Relaxed structures from a DFT study of interstitial H in amorphous In-Ga oxide (In:Ga = 1:5)

They can include metastable forms and reference structures, such as a clean host or a free molecule. Learned potentials proposed many of the starting structures, and made any amorphous part.

A periodic cell (Ga60HIn12O108, charge +1), relaxed in r2SCAN:
181
Lattice="12.9771 0 0 0 12.9771 0 0 0 12.9771" pbc="T T T"
Ga 7.938 1.994 0.073
O 6.498 3.233 0.105
O 4.182 4.345 0.142
O 11.246 5.342 0.132
Ga 11.421 7.259 0.14
Ga 2.629 8.202 0.097
Ga 8.307 9.318 0.113
O 12.607 10.292 0.172
O 11.974 2.402 0.304
Ga 12.842 4.098 0.359
O 1.57 3.154 0.593
Ga 4.991 5.924 0.647
In 10.721 11.366 0.555
O 2.087 12.72 0.627
O 8.386 5.681 0.753
O 9.447 2.763 0.948
Ga 2.472 4.891 0.896
O 3.283 6.662 0.85
O 9.985 8.098 0.934
O 5.013 12.172 0.921
Ga 9.822 4.567 1.111
O 3.979 1.643 1.183
In 7.313 12.067 1.161
O 7.474 8.131 1.356
Ga 5.565 2.52 1.542
O 12.647 7.742 1.522
O 1.987 9.348 1.468
O 8.936 10.574 1.531
O 6.983 1.218 1.727
Ga 10.93 1.723 1.693
O 4.779 9.476 1.658
Ga 2.471 2.397 1.965
Ga 8.945 7.002 2.036
Ga 0.096 9.582 1.977
O 10.752 12.894 2.046
O 12.868 4.703 2.185
O 5.598 6.383 2.298
Ga 5.965 8.25 2.328
O 0.339 11.55 2.402
Ga 1.857 12.496 2.465
O 3.047 4.071 2.568
Ga 3.281 9.725 2.696
O 9.851 5.4 2.8
Ga 0.034 6.455 2.752
Ga 4.906 12.334 2.776
O 6.128 3.556 2.937
O 11.31 10.197 2.851
O 6.542 11.524 3.039
Ga 9.532 9.731 3.116
O 1.849 6.371 3.213
O 3.269 11.52 3.178
O 1.821 1.205 3.26
O 11.655 2.217 3.3
Ga 11.743 11.999 3.447
O 9.088 7.999 3.63
Ga 5.842 5.178 3.705
O 5.001 0.865 3.768
In 7.089 1.871 3.875
O 8.99 2.602 3.854
O 0.748 8.866 3.924
In 12.415 3.986 4.125
O 6.28 8.558 4.085
Ga 2.633 4.922 4.202
O 3.575 8.666 4.168
O 12.269 6.121 4.432
O 7.382 5.858 4.522
Ga 2.059 7.67 4.499
O 8.871 10.631 4.592
Ga 10.396 1.772 4.732
In 9.177 4.664 4.686
O 1.401 3.634 4.826
O 4.388 5.205 4.806
Ga 7.24 11.49 4.753
O 10.794 12.943 4.78
Ga 7.696 7.665 4.87
O 12.824 11.527 5.028
Ga 1.553 1.791 5.064
O 7.539 0.291 5.183
Ga 12.921 9.745 5.316
Ga 4.984 9.098 5.411
O 10.914 3.51 5.514
Ga 4.758 1.122 5.564
O 5.859 2.581 5.572
O 5.869 10.729 5.689
O 2.272 6.356 5.785
O 11.441 8.752 5.904
O 0.036 1.325 5.974
Ga 11.625 6.9 5.98
O 2.983 1.335 6.094
Ga 11.843 12.542 6.304
O 8.394 3.714 6.352
O 10.098 5.994 6.445
O 8.118 8.473 6.42
O 5.487 7.703 6.561
O 3.678 9.977 6.566
In 9.388 10.038 6.579
O 9.909 1.365 6.717
In 4.37 6.008 6.774
Ga 8.244 0.584 6.887
O 0.875 9.669 6.941
O 4.974 0.049 7.026
Ga 6.771 3.24 6.996
Ga 10.058 3.151 7.241
O 10.983 11.091 7.181
Ga 4.808 11.24 7.307
O 8.188 11.789 7.297
O 12.82 6.547 7.377
Ga 1.615 6.064 7.641
O 5.741 4.591 7.749
Ga 2.497 9.304 7.742
Ga 0.056 1.691 7.812
O 3.026 4.775 7.856
Ga 3.28 0.795 7.96
O 7.302 1.744 8.034
O 2.699 7.498 8.122
In 6.865 8.364 8.14
In 12.122 9.65 8.135
O 12.419 12.939 8.074
O 11.83 3.046 8.174
Ga 9.726 5.975 8.276
O 5.876 10.32 8.518
O 1.733 1.846 8.551
O 8.115 6.691 8.604
O 9.265 4.036 8.709
O 10.783 8.043 8.708
O 3.241 12.052 8.661
O 4.466 1.947 8.817
O 8.514 9.683 8.947
Ga 7.45 11.18 8.865
Ga 4.01 3.726 9.046
Ga 12.317 6.977 9.243
In 6.735 5.435 9.449
O 5.667 7.265 9.498
O 0.354 8.57 9.508
O 2.887 9.545 9.549
O 11.13 5.604 9.552
O 1.005 6.052 9.597
Ga 11.82 3.914 9.815
Ga 11.93 12.472 9.812
In 6.321 1.367 9.876
Ga 2.097 7.828 10.025
O 11.718 10.622 10.043
O 7.405 12.465 10.147
O 5.517 3.925 10.241
Ga 2.845 11.241 10.293
Ga 1.483 2.159 10.422
In 9.88 9.014 10.417
O 10.369 0.279 10.506
O 12.877 1.058 10.458
Ga 8.991 3.493 10.473
O 2.901 3.585 10.596
H 3.469 1.134 10.7
O 0.371 3.666 10.804
O 3.213 6.526 10.863
O 10.681 3.046 10.989
Ga 1.802 5.076 10.973
O 8.173 5.078 10.963
O 2.645 0.851 11.144
O 7.949 2.129 11.086
Ga 4.8 7.447 11.058
O 1.133 11.193 11.096
Ga 8.91 12.409 11.222
Ga 12.967 9.513 11.267
O 11.57 8.144 11.504
O 5.088 1.393 11.637
O 8.377 8.1 11.627
Ga 11.524 1.47 11.681
O 4.02 11.561 11.689
O 1.405 8.352 11.767
Ga 5.021 3.262 11.874
O 9.472 10.669 11.858
Ga 7.859 6.426 12.163
O 5.972 6.501 12.2
O 4.215 8.816 12.153
O 11.975 12.773 12.564
Ga 3.843 0.241 12.702
O 1.106 5.452 12.678
Ga 0.643 11.956 12.712
Ga 4.995 10.41 12.847
O 6.83 10.488 12.77
O 8.603 0.187 12.881

A periodic cell (Ga60HIn12O108, charge +1), relaxed in HSE06:
181
Lattice="12.9771 0 0 0 12.9771 0 0 0 12.9771" pbc="T T T"
Ga 7.943 1.986 0.079
O 6.504 3.212 0.121
O 4.192 4.342 0.123
Ga 2.626 8.203 0.105
Ga 8.307 9.309 0.133
O 11.242 5.36 0.159
Ga 11.41 7.277 0.167
O 12.61 10.32 0.191
O 11.963 2.428 0.294
Ga 12.838 4.114 0.379
In 10.728 11.377 0.54
O 1.559 3.15 0.604
Ga 4.979 5.925 0.644
O 2.086 12.725 0.636
O 8.389 5.683 0.739
O 3.269 6.648 0.836
O 9.45 2.76 0.947
Ga 2.48 4.869 0.859
O 5.019 12.172 0.923
O 9.977 8.097 0.973
Ga 9.815 4.567 1.114
O 3.985 1.645 1.177
In 7.317 12.055 1.162
O 7.47 8.129 1.375
O 12.642 7.751 1.543
O 1.987 9.332 1.491
O 8.952 10.576 1.522
Ga 5.575 2.496 1.554
O 6.989 1.203 1.74
Ga 10.941 1.719 1.68
O 4.777 9.468 1.666
Ga 2.477 2.396 1.96
Ga 8.931 6.99 2.045
Ga 0.098 9.591 1.985
O 10.772 12.892 2.034
O 12.87 4.717 2.194
O 5.592 6.376 2.293
Ga 5.959 8.243 2.339
O 0.354 11.545 2.429
O 3.046 4.074 2.546
Ga 1.864 12.497 2.468
Ga 3.284 9.725 2.704
O 9.812 5.386 2.805
Ga 0.042 6.465 2.765
Ga 4.917 12.325 2.776
O 6.125 3.535 2.946
O 11.317 10.196 2.853
O 6.551 11.518 3.033
Ga 9.543 9.715 3.101
O 1.851 6.375 3.232
O 3.278 11.521 3.166
O 1.834 1.206 3.257
O 11.637 2.239 3.284
Ga 11.748 11.989 3.445
O 9.076 7.996 3.632
Ga 5.851 5.166 3.689
O 5.008 0.851 3.772
In 7.088 1.848 3.88
O 8.97 2.597 3.875
O 0.749 8.853 3.963
In 12.415 3.987 4.122
O 6.266 8.529 4.098
Ga 2.637 4.917 4.178
O 3.573 8.676 4.178
O 12.258 6.109 4.428
O 7.379 5.85 4.522
Ga 2.07 7.671 4.514
O 8.873 10.614 4.579
Ga 10.393 1.772 4.717
In 9.167 4.649 4.689
Ga 7.243 11.467 4.748
O 1.402 3.634 4.801
O 4.392 5.179 4.785
O 10.813 12.954 4.766
Ga 7.696 7.657 4.873
O 12.809 11.513 5.035
Ga 1.568 1.796 5.059
O 7.536 0.266 5.182
Ga 12.908 9.736 5.34
Ga 4.98 9.083 5.428
O 10.914 3.501 5.502
Ga 4.761 1.12 5.563
O 5.882 2.559 5.577
O 5.862 10.718 5.675
O 2.307 6.361 5.794
O 11.416 8.744 5.874
O 0.059 1.319 5.966
Ga 11.617 6.903 5.968
O 2.996 1.355 6.094
Ga 11.838 12.536 6.296
O 8.405 3.724 6.369
O 10.099 5.986 6.435
O 8.106 8.484 6.418
In 9.418 10.008 6.544
O 5.471 7.689 6.581
O 3.675 9.976 6.578
O 9.895 1.352 6.697
In 4.397 5.967 6.738
Ga 8.243 0.555 6.881
O 4.959 0.039 7.017
Ga 6.787 3.222 7
O 0.854 9.693 6.971
Ga 10.065 3.122 7.229
O 10.986 11.077 7.166
O 12.836 6.566 7.344
Ga 4.815 11.233 7.297
O 8.213 11.762 7.295
Ga 1.636 6.087 7.637
O 5.762 4.579 7.742
Ga 0.06 1.689 7.796
Ga 2.485 9.327 7.756
O 3.053 4.8 7.861
Ga 3.291 0.795 7.963
O 7.302 1.719 8.027
O 2.671 7.532 8.14
In 6.872 8.359 8.143
O 12.382 12.957 8.065
O 11.828 3.036 8.157
Ga 9.691 5.904 8.248
In 12.132 9.701 8.185
O 1.731 1.83 8.542
O 5.888 10.32 8.498
O 8.104 6.662 8.568
O 9.282 4.003 8.707
O 10.807 8.109 8.72
O 3.243 12.064 8.675
O 4.479 1.952 8.814
Ga 7.463 11.164 8.858
O 8.492 9.657 8.987
Ga 4.006 3.726 9.05
Ga 12.313 6.991 9.178
In 6.713 5.447 9.443
O 11.127 5.617 9.495
O 5.699 7.287 9.531
O 0.34 8.574 9.537
O 0.99 6.058 9.57
O 2.873 9.562 9.559
Ga 11.805 3.925 9.786
Ga 11.914 12.505 9.809
In 6.328 1.348 9.871
Ga 2.081 7.846 10.03
O 11.741 10.667 10.06
O 7.421 12.461 10.129
O 5.496 3.958 10.246
Ga 2.848 11.251 10.303
Ga 1.481 2.166 10.403
In 9.88 9.014 10.432
O 10.365 0.3 10.525
O 12.877 1.062 10.456
Ga 8.982 3.496 10.477
O 2.872 3.596 10.565
H 3.475 1.171 10.738
O 0.359 3.667 10.755
Ga 1.776 5.078 10.94
O 8.159 5.087 10.941
O 3.197 6.543 10.854
O 10.678 3.065 10.977
O 7.931 2.143 11.086
Ga 4.787 7.45 11.064
O 1.151 11.19 11.124
O 2.647 0.882 11.161
Ga 8.91 12.41 11.221
Ga 12.969 9.522 11.29
O 5.087 1.399 11.617
O 11.549 8.197 11.554
Ga 11.533 1.493 11.674
O 8.399 8.095 11.656
O 4.026 11.568 11.698
O 1.401 8.357 11.783
Ga 5.057 3.261 11.876
O 9.481 10.685 11.857
Ga 7.85 6.424 12.157
O 5.965 6.513 12.21
O 4.21 8.819 12.165
O 11.981 12.799 12.573
Ga 3.844 0.242 12.706
O 1.104 5.427 12.656
Ga 0.644 11.976 12.71
O 6.832 10.479 12.788
O 8.576 0.184 12.875
Ga 4.998 10.41 12.852

A periodic cell (Ga60HIn12O108, charge +1), relaxed in r2SCAN:
181
Lattice="12.9771 0 0 0 12.9771 0 0 0 12.9771" pbc="T T T"
Ga 7.948 2.014 0.094
O 6.478 3.255 0.123
O 4.108 4.391 0.091
O 11.328 5.259 0.089
Ga 11.493 7.215 0.107
Ga 2.666 8.243 0.093
Ga 8.335 9.337 0.101
O 12.379 9.991 0.126
O 12.011 2.316 0.212
In 10.845 11.365 0.471
Ga 5.001 5.921 0.625
O 8.454 5.658 0.732
O 2.198 12.658 0.693
O 9.502 2.748 0.949
O 3.312 6.709 0.875
O 10.034 8.028 0.868
O 5.038 12.218 0.885
O 1.366 3.337 0.996
Ga 2.481 4.97 1.007
O 3.976 1.724 1.145
Ga 9.894 4.549 1.126
In 7.354 12.075 1.169
O 7.516 8.131 1.338
O 12.666 7.645 1.542
O 1.979 9.308 1.486
O 9.001 10.582 1.501
Ga 5.578 2.527 1.575
O 4.793 9.48 1.645
O 7.006 1.238 1.729
Ga 11.014 1.723 1.686
Ga 0.063 9.544 1.862
H 0.455 4.139 2.024
Ga 8.991 6.991 2.013
O 10.871 12.872 1.978
Ga 2.526 2.388 2.061
O 5.627 6.373 2.275
Ga 5.992 8.248 2.295
O 12.681 4.698 2.366
O 0.346 11.432 2.419
Ga 1.84 12.407 2.452
O 3.187 4.052 2.626
Ga 3.291 9.697 2.688
Ga 4.898 12.319 2.739
O 9.881 5.397 2.807
Ga 12.972 6.505 2.908
O 11.329 10.124 2.922
O 6.163 3.567 2.958
O 6.546 11.524 3.019
Ga 9.538 9.741 3.103
O 1.84 6.251 3.199
O 3.288 11.481 3.193
O 1.833 1.131 3.273
O 11.669 2.216 3.328
Ga 11.769 11.931 3.433
O 9.105 8.001 3.6
O 4.991 0.856 3.739
Ga 5.853 5.193 3.711
In 7.089 1.876 3.896
O 8.997 2.583 3.857
O 0.697 8.671 3.947
O 6.287 8.541 4.062
O 3.577 8.614 4.149
In 12.423 3.941 4.333
Ga 2.684 4.867 4.262
O 7.405 5.862 4.51
Ga 2.092 7.588 4.488
O 12.266 6.077 4.557
O 8.859 10.625 4.583
Ga 10.384 1.724 4.731
In 9.167 4.647 4.695
Ga 7.23 11.48 4.736
O 1.446 3.552 4.814
O 4.424 5.233 4.846
Ga 7.72 7.667 4.84
O 10.814 12.899 4.758
O 12.834 11.46 5.034
Ga 1.553 1.697 5.073
O 7.525 0.279 5.18
Ga 12.915 9.666 5.282
Ga 4.99 9.073 5.39
Ga 4.759 1.073 5.549
O 5.827 2.555 5.577
O 10.862 3.469 5.562
O 5.87 10.705 5.67
O 2.252 6.287 5.787
O 0.025 1.311 5.994
O 11.432 8.723 5.961
O 2.987 1.264 6.1
Ga 11.624 6.874 6.094
O 8.346 3.68 6.346
Ga 11.848 12.474 6.291
O 8.128 8.459 6.402
O 10.086 5.958 6.484
O 3.676 9.959 6.535
O 5.482 7.697 6.558
In 9.369 10.045 6.578
O 9.884 1.331 6.713
In 4.325 6.035 6.824
Ga 8.208 0.576 6.894
O 0.879 9.612 6.911
O 5.016 0.023 7.021
Ga 6.721 3.223 7.008
O 10.975 11.053 7.215
Ga 10 3.117 7.259
Ga 4.808 11.216 7.286
O 8.17 11.782 7.3
O 12.787 6.533 7.489
Ga 1.553 6.052 7.693
Ga 2.498 9.267 7.704
O 5.701 4.585 7.767
Ga 0.047 1.627 7.861
O 2.98 4.776 7.889
Ga 3.308 0.788 7.971
O 12.435 12.863 8.045
O 7.294 1.741 8.053
O 2.701 7.461 8.103
In 6.878 8.349 8.12
In 12.12 9.55 8.101
O 11.832 3.01 8.177
Ga 9.757 6.001 8.321
O 5.866 10.294 8.504
O 1.747 1.812 8.568
O 8.114 6.676 8.608
O 3.266 12.042 8.641
O 4.504 1.98 8.735
O 9.258 4.021 8.718
O 10.767 7.98 8.754
O 8.511 9.679 8.935
Ga 7.429 11.165 8.862
Ga 4.015 3.727 9.032
In 6.722 5.437 9.453
O 5.671 7.278 9.486
O 0.386 8.611 9.523
O 2.955 9.507 9.504
O 11.126 5.559 9.604
Ga 12.268 7.02 9.585
O 1.001 6.076 9.698
Ga 11.781 3.864 9.804
Ga 11.869 12.408 9.758
In 6.266 1.343 9.878
Ga 2.107 7.852 10.022
O 11.701 10.565 10.046
Ga 2.904 11.186 10.249
O 7.354 12.445 10.153
O 12.791 1.086 10.311
O 5.465 3.973 10.27
Ga 1.518 2.142 10.424
In 9.887 9.022 10.411
O 10.317 0.219 10.477
Ga 8.944 3.479 10.471
O 2.847 3.579 10.56
O 0.291 3.64 10.938
O 3.269 6.576 10.865
O 10.632 3.01 10.986
O 8.156 5.074 10.964
Ga 1.956 5.158 10.995
O 1.186 11.207 11.045
O 7.896 2.127 11.101
Ga 4.855 7.51 11.062
Ga 8.852 12.38 11.229
Ga 0.038 9.598 11.309
O 11.645 7.911 11.366
O 2.228 0.872 11.529
O 5.011 1.427 11.599
Ga 11.454 1.402 11.602
O 8.386 8.112 11.615
O 4.045 11.614 11.637
O 1.438 8.382 11.767
O 9.476 10.665 11.842
Ga 5.006 3.266 11.894
O 4.238 8.875 12.138
Ga 7.893 6.432 12.168
O 5.999 6.534 12.208
Ga 0.983 12.621 12.245
O 12.122 12.73 12.415
Ga 3.82 0.318 12.628
O 1.175 5.429 12.666
Ga 12.827 4.008 12.831
Ga 5.01 10.483 12.837
O 6.853 10.509 12.769
O 8.621 0.203 12.876

A periodic cell (Ga60HIn12O108, charge +1), relaxed in HSE06:
181
Lattice="12.9771 0 0 0 12.9771 0 0 0 12.9771" pbc="T T T"
Ga 7.949 2.007 0.097
O 6.484 3.237 0.136
O 4.123 4.388 0.078
O 11.337 5.252 0.107
Ga 11.497 7.209 0.123
Ga 2.662 8.242 0.099
Ga 8.329 9.332 0.112
O 12.373 10.003 0.116
O 11.993 2.322 0.2
In 10.844 11.369 0.463
Ga 4.989 5.927 0.628
O 8.468 5.66 0.715
O 2.183 12.686 0.688
O 9.498 2.743 0.95
O 3.295 6.692 0.862
O 10.041 8.018 0.886
O 5.037 12.219 0.884
O 1.352 3.33 0.985
Ga 2.486 4.942 0.967
O 3.976 1.727 1.14
Ga 9.893 4.543 1.127
In 7.349 12.067 1.168
O 7.519 8.13 1.353
O 1.98 9.299 1.5
O 9.002 10.581 1.494
Ga 5.581 2.508 1.582
O 12.671 7.657 1.556
O 7.006 1.226 1.739
Ga 11.018 1.716 1.674
O 4.793 9.471 1.655
Ga 0.059 9.556 1.837
Ga 2.514 2.382 2.043
H 0.464 4.173 2.014
Ga 8.993 6.983 2.014
O 10.88 12.867 1.97
O 5.621 6.371 2.274
Ga 5.994 8.245 2.305
O 12.715 4.737 2.378
O 0.354 11.424 2.428
Ga 1.84 12.41 2.442
O 3.164 4.05 2.6
Ga 3.294 9.696 2.695
Ga 4.899 12.321 2.735
O 9.851 5.38 2.808
Ga 0.027 6.544 2.94
O 11.327 10.125 2.903
O 6.152 3.55 2.964
O 6.545 11.526 3.013
Ga 9.541 9.733 3.09
O 1.862 6.271 3.236
O 3.289 11.485 3.171
O 1.837 1.133 3.266
O 11.651 2.24 3.309
Ga 11.77 11.919 3.427
O 9.101 8.001 3.597
O 4.997 0.847 3.743
Ga 5.863 5.186 3.7
In 7.089 1.861 3.896
O 8.981 2.579 3.877
O 0.701 8.636 3.997
O 6.282 8.518 4.074
Ga 2.686 4.863 4.24
O 3.58 8.636 4.167
In 12.421 3.952 4.313
O 7.409 5.857 4.508
Ga 2.12 7.591 4.525
O 12.261 6.074 4.559
O 8.857 10.617 4.572
Ga 10.388 1.729 4.723
In 9.162 4.634 4.695
Ga 7.227 11.47 4.726
O 10.838 12.911 4.748
O 1.441 3.56 4.795
O 4.426 5.207 4.827
Ga 7.728 7.662 4.84
O 12.818 11.436 5.029
Ga 1.565 1.71 5.065
O 7.521 0.264 5.178
Ga 12.918 9.651 5.309
Ga 4.995 9.063 5.409
Ga 4.76 1.08 5.547
O 10.871 3.468 5.547
O 5.853 2.54 5.579
O 5.869 10.698 5.663
O 2.292 6.293 5.816
O 0.051 1.299 5.984
O 11.44 8.707 5.978
O 2.997 1.295 6.098
Ga 11.635 6.861 6.105
Ga 11.85 12.458 6.28
O 8.358 3.694 6.357
O 8.12 8.474 6.398
O 10.098 5.949 6.492
O 5.469 7.683 6.579
O 3.68 9.956 6.552
In 9.371 10.046 6.559
O 9.871 1.337 6.692
In 4.345 5.998 6.795
Ga 8.209 0.566 6.886
O 0.87 9.643 6.942
O 4.996 0.018 7.008
Ga 6.739 3.216 7.009
Ga 10.01 3.113 7.246
O 10.979 11.033 7.199
Ga 4.814 11.215 7.28
O 8.19 11.776 7.305
O 12.802 6.533 7.491
Ga 1.57 6.076 7.704
Ga 2.492 9.29 7.722
Ga 0.048 1.625 7.839
O 5.721 4.577 7.761
O 3.005 4.803 7.908
Ga 3.312 0.792 7.968
O 7.29 1.725 8.048
O 12.393 12.881 8.031
O 2.678 7.494 8.133
In 6.887 8.344 8.121
In 12.111 9.543 8.114
O 11.833 3 8.168
Ga 9.749 5.976 8.317
O 5.881 10.295 8.485
O 1.738 1.799 8.564
O 8.108 6.657 8.583
O 4.509 1.981 8.742
O 9.278 4.006 8.717
O 3.268 12.057 8.651
O 10.772 7.991 8.779
Ga 7.439 11.155 8.857
Ga 4.008 3.722 9.042
O 8.504 9.667 8.957
In 6.707 5.45 9.443
O 5.708 7.302 9.521
O 0.372 8.62 9.545
O 2.942 9.531 9.519
O 11.127 5.557 9.591
Ga 12.261 7.023 9.604
O 0.993 6.087 9.703
Ga 11.851 12.415 9.742
Ga 11.764 3.858 9.791
In 6.27 1.328 9.874
Ga 2.1 7.872 10.027
O 11.704 10.579 10.042
O 7.36 12.44 10.141
O 12.788 1.061 10.314
O 5.443 4.007 10.274
Ga 2.899 11.206 10.255
Ga 1.506 2.144 10.414
In 9.888 9.02 10.423
O 10.311 0.214 10.49
Ga 8.933 3.481 10.465
O 2.817 3.588 10.537
O 0.266 3.62 10.925
O 8.137 5.079 10.945
O 3.266 6.596 10.864
O 10.617 3.002 10.972
Ga 1.963 5.174 10.976
O 7.875 2.141 11.097
Ga 4.854 7.518 11.074
O 1.188 11.217 11.057
Ga 8.847 12.373 11.231
Ga 0.043 9.611 11.305
O 11.637 7.902 11.382
O 2.222 0.884 11.524
O 5.011 1.435 11.587
Ga 11.454 1.402 11.593
O 8.402 8.11 11.635
O 4.039 11.621 11.646
O 1.438 8.395 11.775
O 9.477 10.669 11.844
Ga 5.041 3.267 11.894
Ga 7.888 6.429 12.161
O 5.996 6.548 12.225
O 4.236 8.878 12.154
Ga 0.973 12.639 12.236
O 12.117 12.744 12.433
Ga 3.814 0.327 12.62
O 1.182 5.406 12.642
Ga 12.826 4.001 12.812
Ga 5.006 10.488 12.842
O 6.848 10.505 12.782
O 8.589 0.199 12.868

A periodic cell (Ga60HIn12O108, charge -1), relaxed in r2SCAN:
181
Lattice="12.9771 0 0 0 12.9771 0 0 0 12.9771" pbc="T T T"
O 4.158 4.379 0.024
O 11.263 5.298 0.036
Ga 7.959 1.987 0.054
O 12.033 2.334 0.101
O 6.465 3.144 0.129
Ga 11.475 7.235 0.124
Ga 2.639 8.184 0.101
Ga 8.342 9.304 0.114
Ga 12.862 4.048 0.175
O 12.408 9.926 0.201
In 10.883 11.31 0.489
O 1.582 3.151 0.598
Ga 5.017 5.883 0.621
O 8.41 5.656 0.716
O 2.202 12.6 0.672
O 9.514 2.754 0.838
O 9.98 8.076 0.831
Ga 2.488 4.886 0.866
O 3.321 6.654 0.852
O 5.062 12.179 0.879
O 4.018 1.665 1.136
Ga 9.873 4.563 1.089
In 7.361 12.046 1.184
O 7.484 8.123 1.346
Ga 11.023 1.677 1.511
O 1.944 9.248 1.498
O 8.982 10.577 1.511
Ga 5.622 2.407 1.629
O 4.775 9.453 1.629
O 12.541 7.546 1.677
O 7.102 1.196 1.79
O 10.824 12.864 1.942
Ga 2.507 2.382 1.951
Ga 8.976 7.009 1.989
Ga 0.037 9.456 1.998
O 12.74 4.527 2.086
O 5.656 6.326 2.264
Ga 5.955 8.212 2.293
Ga 1.835 12.416 2.438
O 3.147 4.071 2.495
O 0.338 11.451 2.529
H 12.461 3.702 2.613
O 9.929 5.471 2.746
Ga 3.266 9.694 2.667
Ga 4.91 12.299 2.739
O 6.232 3.524 2.946
Ga 12.801 6.181 2.915
O 11.285 10.182 2.906
O 11.884 2.341 2.97
O 6.545 11.476 3.041
Ga 9.511 9.762 3.132
O 1.872 1.148 3.216
O 1.71 6.28 3.154
O 3.287 11.474 3.171
Ga 11.727 12.007 3.455
O 9.078 8.011 3.596
O 5.03 0.856 3.692
O 9.181 2.734 3.703
Ga 5.906 5.144 3.704
In 7.296 1.938 3.925
O 0.689 8.889 3.963
Ga 2.688 4.933 4.116
O 6.243 8.46 4.065
O 3.536 8.581 4.097
Ga 10.768 2.027 4.376
Ga 1.97 7.622 4.407
O 7.471 5.789 4.517
O 8.858 10.641 4.626
O 10.795 0.223 4.674
O 1.554 3.616 4.708
In 9.362 4.694 4.698
O 12.252 6.047 4.657
O 4.433 5.215 4.769
Ga 7.695 7.61 4.822
Ga 7.202 11.468 4.783
Ga 1.632 1.803 4.986
O 7.569 0.285 5.165
O 12.518 11.573 5.154
Ga 12.853 9.811 5.314
Ga 4.921 9.017 5.369
Ga 4.801 1.074 5.495
O 5.898 2.536 5.536
O 10.997 3.429 5.612
O 5.793 10.662 5.629
O 2.288 6.361 5.711
O 11.297 8.874 5.875
O 3.024 1.256 6.044
O 0.122 1.676 6.001
In 12.97 4.205 6.108
Ga 11.556 7.04 6.051
O 8.451 3.439 6.208
O 10.071 5.981 6.418
O 8.066 8.397 6.391
Ga 11.388 12.599 6.388
O 3.606 9.892 6.517
O 5.421 7.66 6.559
In 9.335 9.941 6.611
In 4.267 5.985 6.771
Ga 8.205 0.488 6.91
O 0.827 9.775 6.928
Ga 6.801 3.197 6.972
O 5.007 12.95 6.955
O 9.968 1.02 7.057
Ga 10.029 2.879 7.231
O 8 11.679 7.212
Ga 4.732 11.167 7.262
O 10.77 11.113 7.378
O 12.73 7.019 7.474
Ga 1.369 5.948 7.588
O 5.813 4.576 7.69
Ga 2.415 9.189 7.68
Ga 3.349 0.746 7.918
Ga 0.131 1.572 7.868
O 3.06 4.76 7.924
O 7.306 1.697 8.023
O 12.443 12.842 7.952
O 2.535 7.389 8.074
In 6.815 8.3 8.11
In 12.11 9.641 8.138
O 11.828 2.922 8.183
Ga 9.665 5.825 8.231
O 5.783 10.245 8.492
O 1.815 1.747 8.58
O 9.215 3.927 8.612
O 8.092 6.62 8.56
O 3.292 11.995 8.62
O 4.537 1.935 8.694
O 10.714 8.13 8.749
Ga 7.344 11.121 8.839
O 8.41 9.636 8.948
Ga 4.024 3.67 9.032
In 6.694 5.394 9.438
O 11.116 5.559 9.425
Ga 12.198 7.093 9.466
O 5.645 7.224 9.49
O 2.944 9.434 9.473
O 0.361 8.663 9.568
O 0.884 6.058 9.651
Ga 11.834 12.424 9.675
Ga 11.855 3.903 9.762
In 6.283 1.344 9.854
Ga 2.042 7.772 9.985
O 11.704 10.62 10.072
O 7.374 12.427 10.105
O 5.528 3.852 10.236
Ga 2.92 11.11 10.23
O 12.826 1.02 10.261
Ga 1.572 2.113 10.436
Ga 8.972 3.457 10.414
In 9.847 9.036 10.418
O 10.317 0.233 10.465
O 2.906 3.537 10.582
O 0.376 3.612 10.802
O 3.201 6.491 10.818
O 10.67 3.022 10.886
Ga 1.821 5.06 10.926
O 8.189 5.059 10.913
Ga 4.777 7.429 11.047
O 7.925 2.115 11.059
O 1.223 11.13 11.077
Ga 8.861 12.362 11.206
Ga 0.043 9.555 11.339
O 11.603 7.931 11.372
O 2.261 0.78 11.478
Ga 11.5 1.419 11.523
O 5.019 1.361 11.568
O 8.348 8.098 11.602
O 4.069 11.55 11.62
O 1.421 8.308 11.773
O 9.484 10.659 11.848
Ga 4.995 3.195 11.884
Ga 7.881 6.407 12.128
O 4.22 8.815 12.133
O 5.987 6.488 12.172
Ga 0.987 12.579 12.219
O 12.133 12.736 12.439
Ga 3.833 0.262 12.613
O 1.128 5.432 12.639
O 8.578 0.181 12.839
Ga 5.021 10.424 12.824
O 6.861 10.476 12.764
